Relaxed point defects in Ag3Te2Ga3O12 (Ia-3d)

Each is one defect in a periodic cell, named by the atoms that it adds and removes. Nearby atoms may have rearranged, and its site needn't be the most stable one. Unless it was free, the lattice is the bulk crystal's, which may come from another functional.

One Ga vacancy (Ag12Ga11O48Te8, net moment 3 μB), relaxed in r2SCAN:
79
Lattice="6.2746 6.2746 -6.2746 6.2746 6.2746 6.2746 6.2746 -6.2746 6.2746" pbc="T T T"
O 7.54 3.716 -3.487
Te 9.354 3.153 -3.067
Ag 8.138 6.275 -3.137
O 9.647 4.894 -2.402
O 5.927 5.766 -1.83
Ag 6.257 3.083 -1.534
O 9.912 8.986 -1.391
O 8.786 2.626 -1.287
O 3.698 3.522 -1.33
O 8.091 6.686 -0.534
O 12.049 4.529 -0.426
Ag 9.503 4.7 -0.112
Ga 9.433 1.543 0.041
Te 6.292 6.275 0.001
Ga 9.431 7.847 -0.019
Ag 3.228 1.575 0.112
O 5.774 1.746 0.426
O 6.832 4.468 0.417
O 11.989 10.742 0.385
O 1.816 -0.411 0.534
O 10.785 6.723 0.536
O 8.146 0.35 0.579
O 9.972 2.753 1.33
Ag 12.532 3.191 1.534
Ga 6.255 3.118 1.565
Ga 12.528 9.453 1.594
O 6.04 -0.735 1.757
O 12.202 0.509 1.83
O 12.974 5.745 1.784
O 3.372 1.381 2.402
O 9.76 -1.307 2.628
O 9 4.944 2.555
O 7.596 2.603 2.726
O 4.902 3.673 2.689
O 11.192 8.87 2.728
Te 9.394 -3.138 3.138
Ag 7.549 0 3.137
Ga 10.981 0 3.137
Te 9.394 3.138 3.137
Ga 7.843 6.275 3.137
Ag 10.987 6.275 3.137
Ga 14.118 6.275 3.137
O 7.596 -2.603 3.549
O 13.815 2.559 3.487
O 11.192 3.68 3.547
O 9.76 1.307 3.646
O 15.262 4.922 3.667
O 9 7.605 3.72
O 6.04 0.735 4.518
O 6.687 5.692 4.468
O 12.974 6.804 4.49
Ga 6.255 -3.118 4.709
Ag 6.184 3.025 4.712
Ga 12.528 3.096 4.68
O 8.855 3.555 4.944
O 8.146 -0.35 5.696
O 10.785 5.827 5.739
O 17.044 6.684 5.732
O 13.176 4.424 5.764
O 6.832 -4.468 5.857
O 11.989 1.807 5.89
Ga 9.433 -1.543 6.233
Ag 15.704 4.672 6.221
Te 6.333 0.07 6.259
Ag 9.429 1.603 6.329
Ga 9.431 4.703 6.294
Te 12.608 6.204 6.29
Te 6.292 6.274 6.274
O 10.769 -0.41 6.817
O 6.901 1.85 6.786
O 8.786 -2.626 7.562
O 15.13 2.72 7.606
O 9.912 3.563 7.666
Ag 12.458 3.249 7.837
O 12.962 0.583 8.082
O 8.987 1.353 8.882
Te 9.354 -3.153 9.342
Ag 10.974 0 9.412
O 11.177 2.601 9.86
